Relaxed structures from a DFT study of an adatom of Au on free-standing monolayer MoS2 (2H) under 2% biaxial compression

They can include metastable forms and reference structures, such as a clean host or a free molecule. Learned potentials proposed many of the starting structures, and made any amorphous part.

A slab (AuMo36S72, net moment 1 μB), relaxed in rev-vdW-DF2:
109
Lattice="18.6397 0 0 -9.3199 16.1425 0 0 0 19" pbc="T T F"
S -7.766 15.246 6.748
S -0.001 1.794 6.752
S 3.107 1.794 6.752
S 6.214 1.794 6.751
S 9.32 1.793 6.75
S 12.427 1.793 6.75
S 15.533 1.794 6.751
S -1.553 4.484 6.751
S 1.554 4.482 6.754
S 4.66 4.484 6.751
S 7.767 4.484 6.75
S 10.873 4.484 6.75
S 13.98 4.484 6.75
S -3.106 7.174 6.751
S 0 7.174 6.752
S 3.107 7.174 6.752
S 6.213 7.175 6.751
S 9.32 7.174 6.75
S 12.427 7.174 6.75
S -4.659 9.864 6.751
S -1.553 9.865 6.752
S 1.554 9.865 6.752
S 4.66 9.865 6.752
S 7.766 9.865 6.751
S 10.873 9.864 6.751
S -6.213 12.554 6.751
S -3.108 12.556 6.753
S 0 12.555 6.752
S 3.107 12.555 6.752
S 6.215 12.556 6.754
S 9.32 12.554 6.752
S -4.659 15.246 6.751
S -1.552 15.245 6.751
S 1.554 15.245 6.751
S 4.66 15.245 6.751
S 7.766 15.246 6.752
Mo -0.002 0.001 8.341
Mo 3.109 0.001 8.341
Mo 6.216 0.001 8.341
Mo 9.321 0 8.34
Mo 12.426 0 8.341
Mo 15.531 0.001 8.341
Mo -1.555 2.692 8.341
Mo 1.554 2.689 8.344
Mo 4.662 2.692 8.341
Mo 7.768 2.691 8.34
Mo 10.873 2.69 8.34
Mo 13.979 2.691 8.34
Mo -3.107 5.381 8.341
Mo 0 5.38 8.342
Mo 3.107 5.38 8.342
Mo 6.214 5.381 8.341
Mo 9.32 5.381 8.34
Mo 12.427 5.381 8.34
Mo -4.66 8.071 8.34
Mo -1.553 8.071 8.341
Mo 1.554 8.071 8.342
Mo 4.66 8.071 8.341
Mo 7.767 8.071 8.341
Mo 10.873 8.07 8.34
Mo -6.213 10.759 8.341
Mo -3.107 10.761 8.342
Mo 0 10.762 8.342
Mo 3.107 10.762 8.342
Mo 6.214 10.762 8.342
Mo 9.32 10.759 8.341
Mo -7.766 13.449 8.341
Mo -4.661 13.453 8.343
Mo -1.553 13.452 8.342
Mo 1.554 13.452 8.341
Mo 4.66 13.452 8.342
Mo 7.768 13.453 8.344
S -0.003 1.797 9.935
S 3.11 1.797 9.934
S 6.216 1.795 9.931
S 9.321 1.794 9.93
S 12.426 1.794 9.93
S 15.531 1.795 9.931
S -1.554 4.485 9.931
S 1.554 4.484 9.932
S 4.661 4.485 9.931
S 7.768 4.484 9.93
S 10.873 4.484 9.929
S 13.979 4.484 9.93
S -3.107 7.174 9.93
S 0 7.174 9.931
S 3.107 7.174 9.931
S 6.214 7.174 9.931
S 9.32 7.174 9.93
S 12.427 7.174 9.93
S -4.659 9.863 9.931
S -1.553 9.865 9.931
S 1.554 9.865 9.931
S 4.66 9.865 9.931
S 7.766 9.863 9.931
S 10.874 9.862 9.931
S -6.211 12.55 9.934
S -3.106 12.555 9.932
S 0 12.555 9.931
S 3.107 12.555 9.931
S 6.214 12.555 9.932
S 9.319 12.551 9.934
S -7.765 15.245 9.907
S -4.655 15.247 9.934
S -1.552 15.246 9.931
S 1.554 15.246 9.93
S 4.659 15.246 9.931
S 7.762 15.247 9.935
Au -7.72 15.228 12.252

A slab (AuMo36S72, charge -1), relaxed in rev-vdW-DF2:
109
Lattice="18.6397 0 0 -9.3199 16.1425 0 0 0 19" pbc="T T F"
S 0 1.777 6.838
S 3.103 1.792 6.819
S 6.211 1.792 6.817
S 9.319 1.792 6.814
S 12.428 1.793 6.814
S 15.537 1.792 6.816
S -1.55 4.477 6.825
S 1.55 4.477 6.825
S 4.656 4.484 6.816
S 7.765 4.484 6.813
S 10.874 4.485 6.813
S 13.983 4.486 6.816
S -3.106 7.176 6.821
S -0.001 7.173 6.822
S 3.105 7.175 6.819
S 6.211 7.176 6.814
S 9.32 7.176 6.815
S 12.429 7.177 6.817
S -4.665 9.871 6.827
S -1.555 9.866 6.823
S 1.553 9.865 6.821
S 4.664 9.871 6.822
S 7.767 9.869 6.815
S 10.874 9.869 6.818
S -6.227 12.563 6.84
S -3.115 12.556 6.827
S -0.001 12.554 6.821
S 3.113 12.556 6.822
S 6.227 12.563 6.834
S 9.321 12.574 6.834
S -7.782 15.237 6.837
S -4.663 15.243 6.82
S -1.555 15.242 6.818
S 1.553 15.243 6.815
S 4.663 15.244 6.815
S 7.783 15.237 6.834
Mo 6.214 -0.001 8.407
Mo 9.32 -0.001 8.405
Mo 12.425 -0.001 8.403
Mo 1.555 2.685 8.417
Mo 4.66 2.692 8.405
Mo 7.767 2.691 8.403
Mo 10.873 2.691 8.402
Mo 13.98 2.692 8.403
Mo 17.084 2.684 8.416
Mo -3.106 5.38 8.409
Mo 0 5.381 8.413
Mo 3.105 5.38 8.408
Mo 6.212 5.381 8.403
Mo 9.32 5.381 8.402
Mo 12.427 5.381 8.404
Mo -4.66 8.072 8.41
Mo -1.553 8.071 8.411
Mo 1.553 8.072 8.409
Mo 4.66 8.072 8.406
Mo 7.765 8.071 8.403
Mo 10.874 8.071 8.405
Mo -3.107 10.762 8.415
Mo 0 10.761 8.411
Mo 3.107 10.762 8.41
Mo 6.219 10.763 8.413
Mo 9.32 10.766 8.396
Mo 12.42 10.763 8.419
Mo -4.664 13.457 8.42
Mo -1.554 13.451 8.411
Mo 1.554 13.452 8.408
Mo 4.664 13.457 8.413
Mo 7.777 13.458 8.444
Mo 10.862 13.458 8.448
Mo -6.216 16.141 8.399
Mo 6.217 16.14 8.395
Mo 9.319 16.13 8.446
S -0.001 1.799 10.021
S 3.112 1.789 10.001
S 6.214 1.795 9.993
S 9.32 1.795 9.993
S 12.426 1.794 9.99
S 15.527 1.787 9.999
S -1.555 4.482 10
S 1.555 4.483 10
S 4.661 4.484 9.996
S 7.767 4.484 9.992
S 10.872 4.483 9.992
S 13.979 4.482 9.996
S -3.107 7.173 9.999
S 0 7.175 10.001
S 3.108 7.175 9.996
S 6.214 7.175 9.994
S 9.319 7.174 9.99
S 12.424 7.174 9.997
S -4.663 9.864 10.003
S -1.552 9.864 10.002
S 1.554 9.865 10
S 4.662 9.865 9.998
S 7.773 9.863 9.998
S 10.864 9.863 10.001
S -6.209 12.552 10.023
S -3.107 12.557 10.003
S 0.001 12.556 9.998
S 3.108 12.557 9.998
S 6.208 12.552 10.018
S 9.318 12.562 10.048
S -7.772 15.244 10.049
S -1.553 15.247 9.998
S 1.554 15.247 9.995
S 7.771 15.241 10.049
S -4.662 15.254 10.003
S 4.662 15.252 9.998
Au 9.315 14.348 12.187
